Relaxed structures from a DFT study of gaseous Rh(Me-amd)(CO); name: carbonyl(N,N'-dimethylacetamidinato)rhodium

They can include metastable forms and fragments. An ion may have rearranged or come apart. Learned potentials proposed many of the starting structures.

The neutral form of Rh(Me-amd)(CO) (5 C, 9 H, 2 N, 1 O and 1 Rh atoms, singlet), relaxed in ωB97X-D3(BJ):
18
pbc="F F F"
Rh 0.183 1.99 0.608
C 1.585 0.535 -2.049
N 1.103 0.618 -0.687
C 0.361 -0.331 -0.145
C 0.04 -1.659 -0.77
N -0.131 0.075 1.03
C -1.256 -0.556 1.679
H 0.767 0.499 -2.793
H 2.198 1.42 -2.269
H 2.226 -0.35 -2.204
H -0.069 -2.437 -0.003
H 0.821 -1.963 -1.479
H -0.914 -1.588 -1.319
H -2.203 -0.425 1.122
H -1.079 -1.637 1.816
H -1.386 -0.116 2.677
C -0.8 2.757 1.964
O -1.446 3.167 2.822

The cation of Rh(Me-amd)(CO) (5 C, 9 H, 2 N, 1 O and 1 Rh atoms, charge +1, doublet), relaxed in ωB97X-D3(BJ):
18
pbc="F F F"
Rh 0.7 1.828 0.599
C 2.522 -0.944 0.191
N 1.352 -0.083 0.203
C 0.142 -0.452 -0.114
C -0.357 -1.784 -0.555
N -0.653 0.663 0.025
C -2.088 0.691 -0.163
H 2.701 -1.345 -0.819
H 3.4 -0.362 0.496
H 2.397 -1.782 0.895
H -1.2 -2.102 0.077
H 0.434 -2.542 -0.502
H -0.718 -1.722 -1.594
H -2.354 0.246 -1.135
H -2.591 0.127 0.641
H -2.441 1.728 -0.142
C -0.316 3.45 0.871
O -0.929 4.385 1.026

The anion of Rh(Me-amd)(CO) (5 C, 9 H, 2 N, 1 O and 1 Rh atoms, charge -1, doublet), relaxed in ωB97X-D3(BJ):
18
pbc="F F F"
Rh 0.485 2.246 0.277
C 1.775 -0.186 -1.814
N 1.083 0.348 -0.673
C 0.152 -0.363 -0.041
C -0.183 -1.782 -0.465
N -0.45 0.277 0.938
C -1.568 -0.268 1.655
H 1.107 -0.434 -2.668
H 2.493 0.563 -2.182
H 2.36 -1.106 -1.59
H -0.879 -2.27 0.23
H 0.732 -2.391 -0.532
H -0.642 -1.775 -1.467
H -2.467 -0.431 1.021
H -1.348 -1.232 2.163
H -1.864 0.444 2.442
C -0.145 3.729 1.067
O -0.64 4.629 1.637
